Relaxed point defects in W3Te2S4 (C2/c)

Each is one defect in a periodic cell, named by the atoms that it adds and removes. Nearby atoms may have rearranged, and its site needn't be the most stable one. Unless it was free, the lattice is the bulk crystal's, which may come from another functional.

W in place of one S atom (S23Te12W19, charge -2), relaxed in r2SCAN+rVV10:
54
Lattice="-9.8034 0 -0.0718 -4.9017 8.4993 -0.0359 1.0115 0 -13.5884" pbc="T T T"
Te -2.553 3.591 -12.349
Te -7.454 0.783 -12.196
Te -7.348 6.308 -12.249
S -9.09 3.546 -11.865
S -4.193 0.682 -11.845
S -4.141 6.515 -11.822
S -0.906 0.767 -11.741
S -10.733 6.442 -11.729
W -5.187 3.223 -11.639
W -7.407 4.378 -10.363
W -9.116 1.731 -10.285
W -2.594 1.656 -10.332
W -10.71 4.506 -10.318
W -9.026 7.344 -10.309
W -12.429 7.392 -10.261
W -5.737 7.385 -10.287
W -4.139 4.797 -10.206
W -5.843 1.416 -10.128
S -7.407 6.319 -8.897
S -9.095 3.604 -8.793
S -2.59 3.578 -8.828
S -7.594 0.734 -8.674
S -4.116 0.661 -8.705
S -4.224 6.569 -8.579
Te -5.778 3.531 -8.368
Te -10.701 6.386 -8.362
Te -0.993 0.784 -8.319
Te -7.886 4.924 -5.378
Te -12.791 7.773 -5.391
Te -2.999 2.1 -5.333
S -9.517 2.092 -4.973
S -9.518 7.765 -4.975
S -6.257 2.104 -4.878
S -11.16 4.931 -4.906
S -4.62 4.922 -4.942
S -6.262 7.766 -4.877
W -4.659 1.123 -3.397
W -7.922 1.19 -3.412
W -1.337 1.176 -3.379
W -9.553 3.945 -3.439
W -6.225 3.997 -3.403
W -3.037 4.005 -3.38
W -11.131 6.843 -3.447
W -7.936 6.84 -3.418
W -4.656 6.777 -3.406
S -7.911 4.92 -1.971
S -12.812 7.756 -2.005
S -9.551 2.1 -1.892
S -3.008 2.088 -1.928
S -4.642 4.94 -1.856
S -9.544 7.769 -1.895
Te -11.186 4.937 -1.49
Te -6.286 7.768 -1.465
Te -6.271 2.136 -1.391

W in place of one S atom (S23Te12W19, charge -4), relaxed in r2SCAN+rVV10:
54
Lattice="-9.8034 0 -0.0718 -4.9017 8.4993 -0.0359 1.0115 0 -13.5884" pbc="T T T"
Te -7.192 6.2 -12.279
Te -7.371 0.943 -12.244
Te -2.756 3.432 -12.246
W -5.7 3.536 -12.042
S -9.184 3.523 -11.873
S -4.099 0.563 -11.831
S -0.868 0.746 -11.821
S -10.674 6.394 -11.795
S -4.036 6.552 -11.84
W -7.448 4.237 -10.365
W -10.772 4.469 -10.355
W -2.517 1.472 -10.277
W -9.181 1.713 -10.306
W -5.564 1.67 -10.308
W -4.261 4.715 -10.334
W -8.981 7.252 -10.314
W -12.291 7.408 -10.337
W -5.635 7.439 -10.313
S -7.321 6.252 -8.968
S -7.378 0.843 -8.905
S -2.674 3.522 -8.932
S -9.21 3.566 -8.778
S -4.122 0.565 -8.722
S -4.087 6.515 -8.713
Te -10.69 6.36 -8.399
Te -5.763 3.558 -8.309
Te -0.894 0.716 -8.218
Te -3.009 2.106 -5.352
Te -7.904 4.953 -5.397
Te -12.792 7.821 -5.388
S -9.502 2.13 -4.966
S -4.632 4.977 -4.966
S -9.496 7.783 -5.041
S -11.203 4.99 -4.868
S -6.275 7.799 -4.872
S -6.278 2.143 -4.85
W -4.671 1.078 -3.427
W -7.94 1.232 -3.369
W -1.331 1.217 -3.386
W -9.559 3.983 -3.448
W -3.117 4.016 -3.377
W -6.219 4.078 -3.419
W -4.675 6.796 -3.41
W -7.965 6.883 -3.419
W -11.064 6.959 -3.437
S -7.923 4.95 -1.981
S -12.82 7.773 -1.994
S -3.044 2.078 -1.945
S -9.572 2.157 -1.88
S -4.679 4.983 -1.841
S -9.527 7.822 -1.828
Te -11.216 4.992 -1.522
Te -6.295 7.812 -1.468
Te -6.326 2.214 -1.323

W in place of one S atom (S23Te12W19, charge +1, atomic moments summing to 0.8 μB), relaxed in r2SCAN+rVV10:
54
Lattice="-9.8034 0 -0.0718 -4.9017 8.4993 -0.0359 1.0115 0 -13.5884" pbc="T T T"
Te -2.614 3.503 -12.331
Te -7.364 6.25 -12.274
Te -7.421 0.794 -12.24
W -5.377 2.945 -12.106
S -9.096 3.495 -11.892
S -4.154 0.709 -11.823
S -10.705 6.373 -11.803
S -4.122 6.374 -11.799
S -0.902 0.687 -11.736
W -7.35 4.266 -10.413
W -10.715 4.453 -10.36
W -2.548 1.601 -10.279
W -9.117 1.684 -10.314
W -4.168 4.506 -10.268
W -12.342 7.287 -10.311
W -9.061 7.293 -10.331
W -5.747 7.283 -10.322
W -5.752 1.49 -10.109
S -7.413 6.227 -8.949
S -7.547 0.666 -8.779
S -2.555 3.511 -8.822
S -9.07 3.551 -8.836
S -4.088 0.59 -8.687
S -4.194 6.376 -8.723
Te -10.696 6.32 -8.386
Te -0.932 0.666 -8.307
Te -5.788 3.49 -8.311
Te -7.9 5.037 -5.389
Te -12.794 7.877 -5.41
Te -3.003 2.197 -5.34
S -9.518 2.187 -4.985
S -4.62 5.035 -4.958
S -9.53 7.875 -4.978
S -11.169 5.038 -4.911
S -6.265 7.865 -4.88
S -6.267 2.2 -4.841
W -9.551 4.045 -3.456
W -11.148 6.953 -3.45
W -4.641 1.218 -3.39
W -7.959 1.271 -3.403
W -1.34 1.278 -3.386
W -6.243 4.138 -3.425
W -3.048 4.105 -3.395
W -7.952 6.94 -3.431
W -4.642 6.886 -3.419
S -7.925 5.031 -1.991
S -12.822 7.85 -2
S -9.566 2.209 -1.897
S -3.002 2.191 -1.941
S -4.644 5.053 -1.873
S -9.549 7.867 -1.894
Te -11.185 5.034 -1.514
Te -6.284 7.861 -1.479
Te -6.295 2.255 -1.45

W in place of one Te atom (S24Te11W19, charge -2), loosely relaxed in r2SCAN+rVV10:
54
Lattice="-9.8034 0 -0.0718 -4.9017 8.4993 -0.0359 1.0115 0 -13.5884" pbc="T T T"
Te -7.52 0.801 -12.176
Te -2.5 3.59 -12.141
Te -7.506 6.463 -12.105
S -4.216 6.517 -11.753
S -4.152 0.793 -11.738
S -5.819 3.66 -11.726
S -0.924 0.808 -11.587
S -9.068 3.707 -11.649
S -10.748 6.483 -11.647
W -5.808 1.729 -10.246
W -9.104 1.798 -10.175
W -10.778 4.576 -10.202
W -4.146 4.633 -10.245
W -12.426 7.398 -10.22
W -5.819 7.387 -10.174
W -9.162 7.524 -10.192
W -2.606 1.729 -10.147
W -7.19 4.361 -9.885
S -7.473 0.845 -8.746
S -2.66 3.629 -8.657
S -7.519 6.447 -8.727
S -4.264 0.9 -8.59
S -9.134 3.655 -8.625
S -4.261 6.42 -8.639
W -5.581 3.503 -8.461
Te -10.767 6.472 -8.262
Te -0.947 0.786 -8.203
Te -7.844 4.857 -5.453
Te -12.763 7.701 -5.474
Te -2.968 2.04 -5.395
S -9.483 2.029 -5.044
S -4.592 4.846 -5.013
S -11.131 4.864 -4.966
S -9.485 7.691 -5.043
S -6.216 2.044 -4.948
S -6.229 7.698 -4.937
W -4.618 1.041 -3.467
W -7.9 1.116 -3.487
W -9.513 3.878 -3.506
W -6.204 3.945 -3.468
W -4.617 6.709 -3.473
W -11.101 6.776 -3.513
W -7.908 6.769 -3.484
W -1.295 1.113 -3.442
W -3.01 3.942 -3.44
S -12.785 7.691 -2.07
S -9.51 2.037 -1.961
S -2.978 2.016 -1.993
S -7.884 4.856 -2.024
S -9.51 7.696 -1.956
S -4.615 4.875 -1.918
Te -6.247 2.035 -1.514
Te -11.149 4.867 -1.546
Te -6.251 7.703 -1.514

W in place of one Te atom (S24Te11W19, charge +1, atomic moments summing to 0.9 μB), relaxed in r2SCAN+rVV10:
54
Lattice="-9.8034 0 -0.0718 -4.9017 8.4993 -0.0359 1.0115 0 -13.5884" pbc="T T T"
Te -7.506 0.788 -12.104
Te -2.575 3.641 -12.056
Te -7.504 6.51 -12.096
S -9.141 3.643 -11.691
S -5.87 3.669 -11.741
S -4.222 6.498 -11.661
S -4.216 0.832 -11.647
S -0.959 0.833 -11.586
S -10.77 6.498 -11.588
W -9.143 1.789 -10.168
W -5.863 1.834 -10.162
W -7.444 4.522 -10.154
W -10.726 4.573 -10.159
W -5.833 7.433 -10.156
W -2.617 1.741 -10.111
W -4.303 4.601 -10.141
W -12.442 7.401 -10.142
W -9.131 7.492 -10.144
S -7.511 0.877 -8.684
S -2.648 3.648 -8.652
S -7.483 6.48 -8.707
S -4.274 0.887 -8.578
S -9.105 3.621 -8.621
S -4.317 6.436 -8.571
W -5.891 3.659 -8.363
Te -0.973 0.811 -8.158
Te -10.764 6.477 -8.207
Te -7.788 4.828 -5.469
Te -12.73 7.683 -5.487
Te -2.928 2.023 -5.413
S -9.442 2.006 -5.074
S -9.444 7.674 -5.073
S -6.177 2.021 -4.978
S -11.088 4.842 -5
S -4.547 4.825 -5.039
S -6.182 7.675 -4.969
W -4.574 1.026 -3.5
W -7.862 1.091 -3.518
W -1.265 1.089 -3.478
W -9.468 3.858 -3.542
W -6.161 3.919 -3.494
W -2.963 3.921 -3.472
W -7.861 6.749 -3.524
W -4.577 6.687 -3.501
W -11.065 6.754 -3.548
S -7.841 4.838 -2.061
S -12.742 7.669 -2.102
S -9.474 2.014 -1.998
S -2.938 2.001 -2.024
S -4.568 4.849 -1.95
S -9.468 7.677 -1.998
Te -6.207 2.007 -1.555
Te -11.102 4.848 -1.594
Te -6.211 7.68 -1.562

W in place of one Te atom (S24Te11W19, charge -1, atomic moments summing to 2.6 μB), loosely relaxed in r2SCAN+rVV10:
54
Lattice="-9.8034 0 -0.0718 -4.9017 8.4993 -0.0359 1.0115 0 -13.5884" pbc="T T T"
Te -7.455 0.777 -12.129
Te -2.505 3.614 -12.097
Te -7.449 6.458 -12.104
S -4.159 0.786 -11.687
S -9.063 3.632 -11.706
S -5.808 3.642 -11.712
S -4.166 6.489 -11.703
S -0.901 0.806 -11.584
S -10.709 6.471 -11.623
W -9.073 1.78 -10.176
W -5.788 1.773 -10.192
W -10.677 4.55 -10.189
W -4.209 4.604 -10.192
W -12.386 7.389 -10.187
W -5.776 7.392 -10.164
W -9.077 7.455 -10.167
W -2.576 1.716 -10.132
W -7.393 4.505 -10.141
S -7.434 0.851 -8.713
S -2.626 3.626 -8.678
S -7.432 6.438 -8.701
S -4.231 0.864 -8.597
S -9.053 3.621 -8.628
S -4.241 6.408 -8.611
W -5.723 3.607 -8.327
Te -0.922 0.792 -8.19
Te -10.724 6.455 -8.248
Te -7.857 4.858 -5.454
Te -12.784 7.706 -5.479
Te -2.989 2.046 -5.41
S -9.503 2.035 -5.054
S -6.238 2.049 -4.961
S -4.614 4.847 -5.023
S -11.149 4.867 -4.978
S -9.505 7.697 -5.049
S -6.249 7.7 -4.948
W -7.921 1.117 -3.5
W -4.635 1.053 -3.481
W -1.325 1.116 -3.46
W -9.529 3.886 -3.517
W -6.226 3.945 -3.475
W -3.027 3.942 -3.454
W -4.638 6.714 -3.485
W -11.127 6.78 -3.525
W -7.925 6.771 -3.496
S -12.805 7.695 -2.084
S -9.533 2.04 -1.977
S -2.999 2.024 -2.006
S -7.903 4.861 -2.034
S -9.532 7.704 -1.974
S -4.631 4.876 -1.932
Te -11.167 4.872 -1.568
Te -6.266 2.033 -1.529
Te -6.27 7.709 -1.537

One S vacancy (S63Te32W48, charge -2), relaxed in r2SCAN+rVV10:
143
Lattice="9.8034 -11.3324 0.0718 -9.8034 -11.3324 -0.0718 -8.7919 0 -13.6602" pbc="T T T"
Te -7.395 -21.911 -12.25
Te -7.381 -16.191 -12.223
Te -12.296 -13.392 -12.226
Te -7.4 -10.533 -12.189
Te -12.329 -7.706 -12.217
Te -2.453 -7.69 -12.159
Te -7.397 -4.882 -12.178
Te -2.497 -13.385 -12.148
S -8.992 -19.064 -11.93
S -10.662 -16.214 -11.781
S -15.557 -13.38 -11.778
S -9.023 -13.356 -11.817
S -13.928 -10.545 -11.847
S -4.119 -10.54 -11.779
S -9.036 -7.701 -11.788
S -4.109 -4.881 -11.757
S -9.033 -2.056 -11.81
S -5.831 -19.005 -11.69
S -4.134 -16.207 -11.748
S -5.765 -13.361 -11.697
S -0.874 -10.552 -11.729
S -10.677 -10.526 -11.73
S -5.752 -7.699 -11.701
S -10.683 -4.873 -11.715
W -5.773 -20.959 -10.281
W -10.455 -18.084 -10.332
W -7.607 -18.054 -10.3
W -12.313 -15.302 -10.277
W -9.045 -15.216 -10.294
W -13.94 -12.393 -10.299
W -10.642 -12.447 -10.283
W -12.361 -9.611 -10.272
W -9.048 -9.552 -10.257
W 0.733 -9.545 -10.331
W -10.664 -6.787 -10.261
W -9.049 -3.892 -10.255
W -7.444 -1.129 -10.267
W -4.179 -18.055 -10.219
W -5.752 -15.271 -10.238
W -2.551 -15.276 -10.186
W -7.443 -12.44 -10.243
W -4.141 -12.38 -10.225
W -0.829 -12.421 -10.214
W -5.729 -9.608 -10.243
W -2.504 -9.64 -10.24
W -7.434 -6.79 -10.231
W -4.127 -6.722 -10.231
W -5.727 -3.947 -10.236
S -7.464 -16.195 -8.784
S -12.307 -13.382 -8.824
S -13.994 -10.531 -8.77
S -7.411 -10.527 -8.788
S 2.331 -10.5 -8.793
S -2.398 -7.688 -8.827
S -7.41 -4.869 -8.785
S -2.557 -19.036 -8.736
S -4.179 -16.215 -8.673
S -9.062 -13.381 -8.731
S 0.744 -13.363 -8.656
S -2.503 -13.338 -8.747
S -4.125 -10.528 -8.695
S -9.062 -7.709 -8.712
S -4.13 -4.884 -8.681
Te -5.962 -19.035 -8.353
Te -10.594 -16.289 -8.328
Te -5.787 -13.371 -8.291
Te -10.696 -10.546 -8.329
Te -0.802 -10.429 -8.281
Te -5.753 -7.716 -8.286
Te -5.787 -2.034 -8.295
Te -0.887 -16.208 -8.244
Te -3.012 -20.598 -5.377
Te -3.009 -14.928 -5.376
Te -7.912 -12.094 -5.412
Te -3.008 -9.26 -5.376
Te -7.912 -6.431 -5.409
Te -3.005 -3.602 -5.374
Te 1.89 -12.092 -5.34
Te 1.878 -6.434 -5.339
S -4.639 -17.768 -4.983
S -9.539 -14.933 -5.016
S -4.635 -12.096 -4.979
S -9.539 -9.264 -5.014
S -4.635 -6.433 -4.974
S -1.379 -17.775 -4.879
S -6.282 -14.943 -4.914
S 0.267 -14.931 -4.943
S -11.183 -12.109 -4.948
S -1.378 -12.105 -4.878
S 5.168 -12.099 -4.906
S -6.282 -9.275 -4.909
S 0.262 -9.264 -4.938
S -1.381 -6.442 -4.867
S 3.523 -14.941 -4.838
S 3.522 -9.277 -4.841
W -7.959 -15.861 -3.456
W -9.554 -13.088 -3.474
W -6.253 -13.029 -3.461
W -7.958 -10.195 -3.452
W -6.253 -7.361 -3.455
W -1.353 -21.527 -3.422
W -3.053 -18.698 -3.422
W 0.247 -18.749 -3.401
W -4.651 -15.919 -3.441
W -1.352 -15.861 -3.424
W 1.848 -15.862 -3.381
W 0.249 -13.081 -3.402
W -3.052 -13.028 -3.42
W 3.55 -13.026 -3.386
W 5.151 -10.25 -3.365
W -4.651 -10.249 -3.436
W -1.354 -10.193 -3.419
W 1.846 -10.193 -3.381
W -3.055 -7.365 -3.412
W 0.246 -7.419 -3.392
W 3.546 -7.363 -3.389
W -4.651 -4.584 -3.435
W -1.348 -4.526 -3.417
W -3.052 -1.698 -3.419
S -3.027 -20.608 -1.963
S -3.028 -14.943 -1.964
S -7.928 -12.111 -2.002
S -3.028 -9.276 -1.957
S -3.026 -3.608 -1.96
S 0.227 -20.598 -1.86
S -4.671 -17.768 -1.9
S 1.873 -17.774 -1.924
S 0.228 -14.931 -1.862
S -4.671 -12.101 -1.898
S 1.874 -12.106 -1.927
S 0.229 -9.268 -1.854
S -4.673 -6.432 -1.892
S 1.875 -6.44 -1.926
S 0.233 -3.599 -1.855
S 5.134 -12.099 -1.824
Te -1.399 -17.763 -1.466
Te -6.295 -14.931 -1.507
Te -1.395 -12.098 -1.465
Te -6.298 -9.262 -1.499
Te -1.399 -6.429 -1.458
Te -1.394 -0.768 -1.463
Te 3.508 -14.926 -1.429
Te 3.507 -9.26 -1.427

One W vacancy (S64Te32W47, charge -4), relaxed in r2SCAN+rVV10:
143
Lattice="9.8034 -11.3324 0.0718 -9.8034 -11.3324 -0.0718 -8.7919 0 -13.6602" pbc="T T T"
Te -7.517 -21.938 -12.299
Te -7.402 -16.233 -12.19
Te -12.276 -13.426 -12.238
Te -2.541 -13.403 -12.169
Te -7.394 -10.562 -12.205
Te -12.386 -7.771 -12.218
Te -2.519 -7.721 -12.16
Te -7.413 -4.873 -12.19
S -9.029 -19.063 -11.801
S -4.157 -16.208 -11.769
S -9.011 -13.395 -11.814
S -13.864 -10.632 -11.827
S -10.614 -10.579 -11.772
S -4.146 -10.559 -11.775
S -9.049 -7.722 -11.812
S -4.139 -4.876 -11.763
S -9.082 -2.078 -11.822
S -10.665 -16.228 -11.737
S -5.784 -13.38 -11.709
S -15.577 -13.312 -11.717
S -0.929 -10.562 -11.694
S -5.786 -7.705 -11.701
S -10.711 -4.9 -11.743
S -5.82 -19.124 -11.51
W -12.331 -15.312 -10.277
W -9.042 -15.233 -10.27
W -10.623 -12.475 -10.288
W -13.844 -12.419 -10.279
W -12.294 -9.713 -10.313
W -9.026 -9.582 -10.274
W -5.755 -9.627 -10.252
W -10.685 -6.816 -10.296
W -9.09 -3.919 -10.269
W -7.546 -1.126 -10.252
W -7.482 -18.098 -10.216
W -4.21 -18.035 -10.227
W -5.76 -15.278 -10.237
W -2.575 -15.292 -10.21
W -7.442 -12.459 -10.244
W -0.892 -12.474 -10.225
W -4.169 -12.404 -10.23
W -2.581 -9.637 -10.207
W 0.676 -9.59 -10.227
W -7.468 -6.789 -10.249
W -0.85 -6.808 -10.21
W -4.161 -6.727 -10.229
W -5.754 -3.941 -10.239
S 2.383 -10.516 -8.91
S -12.387 -7.766 -8.884
S -7.433 -16.196 -8.768
S -12.262 -13.42 -8.8
S -2.549 -13.386 -8.751
S -13.884 -10.586 -8.799
S -7.416 -10.545 -8.788
S -2.537 -7.716 -8.758
S -7.439 -4.868 -8.799
S -4.188 -16.215 -8.674
S -9.052 -13.396 -8.721
S 0.679 -13.409 -8.654
S -4.185 -10.557 -8.683
S 0.726 -7.755 -8.657
S -9.089 -7.726 -8.735
S -4.173 -4.878 -8.685
Te -0.924 -16.257 -8.267
Te -10.677 -16.245 -8.332
Te -5.798 -13.384 -8.286
Te -10.651 -10.572 -8.332
Te -0.92 -10.574 -8.266
Te -5.807 -7.717 -8.304
Te -5.798 -1.988 -8.324
Te -5.825 -19.023 -8.21
Te -3.003 -20.598 -5.386
Te -3.004 -14.932 -5.372
Te -7.906 -12.095 -5.402
Te 1.898 -12.087 -5.354
Te -3.008 -9.262 -5.37
Te -7.908 -6.432 -5.407
Te 1.909 -6.434 -5.362
Te -3.002 -3.599 -5.373
S -4.634 -17.767 -4.983
S -9.532 -14.931 -5.005
S -4.631 -12.096 -4.972
S -9.531 -9.268 -5.006
S -4.631 -6.433 -4.972
S -1.376 -17.778 -4.872
S -6.275 -14.941 -4.906
S 0.271 -14.932 -4.944
S -11.171 -12.106 -4.941
S -1.374 -12.108 -4.874
S 5.175 -12.097 -4.91
S -6.276 -9.277 -4.904
S 0.267 -9.26 -4.94
S -1.37 -6.441 -4.873
S 3.529 -14.941 -4.843
S 3.529 -9.27 -4.839
W -7.949 -15.87 -3.452
W -9.546 -13.079 -3.459
W -6.246 -13.024 -3.452
W -6.248 -7.366 -3.45
W -1.344 -21.527 -3.412
W 0.253 -18.751 -3.397
W -3.054 -18.694 -3.416
W -4.648 -15.924 -3.433
W -1.346 -15.862 -3.42
W 1.854 -15.859 -3.383
W 0.258 -13.082 -3.404
W -3.048 -13.028 -3.415
W 3.555 -13.026 -3.392
W 5.158 -10.25 -3.369
W -7.947 -10.195 -3.44
W -4.65 -10.249 -3.426
W -1.35 -10.195 -3.419
W 1.851 -10.194 -3.386
W -3.046 -7.362 -3.414
W 0.257 -7.411 -3.395
W 3.557 -7.353 -3.388
W -4.648 -4.581 -3.435
W -1.348 -4.53 -3.416
W -3.044 -1.692 -3.421
S -3.024 -20.606 -1.963
S -3.022 -14.943 -1.962
S -7.919 -12.107 -1.987
S -3.022 -9.275 -1.956
S -3.022 -3.603 -1.96
S 0.237 -20.597 -1.85
S -4.669 -17.766 -1.889
S 1.879 -17.773 -1.924
S 0.237 -14.932 -1.861
S -4.664 -12.1 -1.887
S 1.883 -12.106 -1.932
S 0.236 -9.267 -1.861
S -4.666 -6.431 -1.893
S 1.883 -6.443 -1.921
S 0.239 -3.603 -1.857
S 5.139 -12.098 -1.828
Te -1.394 -17.764 -1.46
Te -6.291 -14.929 -1.495
Te -1.389 -12.098 -1.463
Te -6.293 -9.264 -1.474
Te -1.393 -6.432 -1.457
Te 3.511 -14.926 -1.428
Te 3.511 -9.263 -1.433
Te -1.381 -0.759 -1.439

One Te vacancy (S64Te31W48, charge -2), relaxed in r2SCAN+rVV10:
143
Lattice="9.8034 -11.3324 0.0718 -9.8034 -11.3324 -0.0718 -8.7919 0 -13.6602" pbc="T T T"
Te -12.262 -7.736 -12.274
Te -7.381 -21.891 -12.187
Te -7.424 -16.265 -12.218
Te -12.323 -13.39 -12.188
Te -7.403 -10.581 -12.164
Te -2.502 -13.427 -12.125
Te -2.514 -7.738 -12.123
Te -7.399 -4.892 -12.146
S -9.075 -19.081 -11.865
S -5.755 -19.026 -11.914
S -4.113 -16.258 -11.792
S -9.031 -13.42 -11.782
S -13.964 -10.531 -11.84
S -9.025 -7.73 -11.766
S -9.021 -2.056 -11.763
S -10.677 -16.227 -11.702
S -5.775 -13.425 -11.678
S -10.667 -10.568 -11.713
S -4.131 -10.582 -11.736
S -5.774 -7.724 -11.65
S -10.671 -4.894 -11.697
S -4.132 -4.891 -11.72
S -0.881 -10.576 -11.642
S -5.776 -2.028 -11.639
W -7.431 -18.306 -10.376
W -5.727 -20.756 -10.299
W -4.176 -18.191 -10.349
W -5.734 -15.378 -10.264
W -9.039 -15.272 -10.251
W -10.64 -12.481 -10.253
W -13.957 -12.356 -10.263
W -12.364 -9.604 -10.293
W -10.668 -6.819 -10.256
W -12.351 -15.3 -10.236
W -2.564 -15.344 -10.185
W -7.449 -12.496 -10.22
W -0.851 -12.486 -10.175
W -4.153 -12.439 -10.202
W -5.746 -9.653 -10.211
W -2.549 -9.651 -10.177
W -9.046 -9.587 -10.235
W 0.748 -9.541 -10.206
W -7.455 -6.801 -10.197
W -0.819 -6.819 -10.19
W -4.143 -6.744 -10.183
W -5.744 -3.954 -10.194
W -9.047 -3.906 -10.219
W -7.452 -1.102 -10.2
S -7.379 -16.407 -8.866
S -12.328 -13.366 -8.793
S -7.423 -10.58 -8.761
S -14.033 -10.411 -8.765
S -2.616 -19.063 -8.749
S -4.215 -16.405 -8.723
S -9.054 -13.429 -8.693
S -2.536 -13.422 -8.723
S -4.164 -10.593 -8.656
S 2.445 -10.419 -8.738
S -9.086 -7.744 -8.688
S -2.497 -7.733 -8.726
S -7.421 -4.881 -8.743
S 0.74 -13.382 -8.606
S 0.837 -7.75 -8.634
S -4.161 -4.893 -8.639
Te -10.663 -16.255 -8.31
Te -5.794 -13.485 -8.294
Te -10.723 -10.558 -8.327
Te -5.79 -7.748 -8.261
Te -5.784 -2.019 -8.258
Te -0.907 -16.249 -8.234
Te -0.858 -10.558 -8.249
Te -3.008 -20.598 -5.369
Te -3.008 -14.94 -5.371
Te -7.906 -12.102 -5.403
Te -3.005 -9.267 -5.368
Te -7.911 -6.439 -5.398
Te -3.003 -3.601 -5.366
Te 1.899 -12.095 -5.336
Te 1.908 -6.44 -5.335
S -4.636 -17.777 -4.977
S -9.532 -14.937 -5.006
S -4.631 -12.106 -4.978
S -9.537 -9.268 -5.012
S -4.632 -6.436 -4.97
S -1.375 -17.78 -4.867
S -6.276 -14.949 -4.899
S 0.273 -14.935 -4.942
S -11.176 -12.111 -4.937
S -1.374 -12.114 -4.875
S 5.174 -12.1 -4.899
S -6.278 -9.281 -4.908
S 0.273 -9.266 -4.939
S -1.373 -6.446 -4.869
S 3.529 -14.947 -4.836
S 3.533 -9.274 -4.839
W -9.548 -13.089 -3.464
W -6.246 -13.029 -3.451
W -7.955 -10.198 -3.45
W -6.249 -7.37 -3.451
W -1.345 -21.527 -3.413
W 0.249 -18.76 -3.39
W -3.05 -18.699 -3.412
W -7.951 -15.873 -3.447
W -4.647 -15.93 -3.431
W -1.345 -15.863 -3.419
W 1.853 -15.863 -3.378
W 0.255 -13.088 -3.4
W -3.048 -13.035 -3.417
W 3.554 -13.032 -3.383
W -4.649 -10.26 -3.434
W 5.158 -10.254 -3.357
W -1.345 -10.2 -3.42
W 1.856 -10.197 -3.38
W -3.047 -7.367 -3.412
W 0.258 -7.42 -3.397
W 3.555 -7.366 -3.373
W -4.647 -4.587 -3.429
W -1.347 -4.531 -3.414
W -3.047 -1.702 -3.412
S -3.021 -20.609 -1.953
S -3.022 -14.946 -1.96
S -7.924 -12.11 -1.992
S -3.022 -9.283 -1.962
S -3.022 -3.612 -1.952
S -4.665 -17.772 -1.885
S 1.878 -17.779 -1.923
S 0.236 -14.934 -1.856
S -4.663 -12.104 -1.891
S 1.88 -12.111 -1.925
S 0.236 -9.27 -1.857
S -4.667 -6.438 -1.89
S 1.878 -6.447 -1.914
S 0.236 -3.606 -1.852
S 0.235 -20.604 -1.848
S 5.136 -12.106 -1.819
Te -1.396 -17.761 -1.455
Te -6.29 -14.934 -1.496
Te -1.39 -12.103 -1.463
Te -6.294 -9.274 -1.497
Te -1.386 -6.433 -1.46
Te -1.387 -0.768 -1.454
Te 3.509 -14.932 -1.423
Te 3.511 -9.272 -1.422
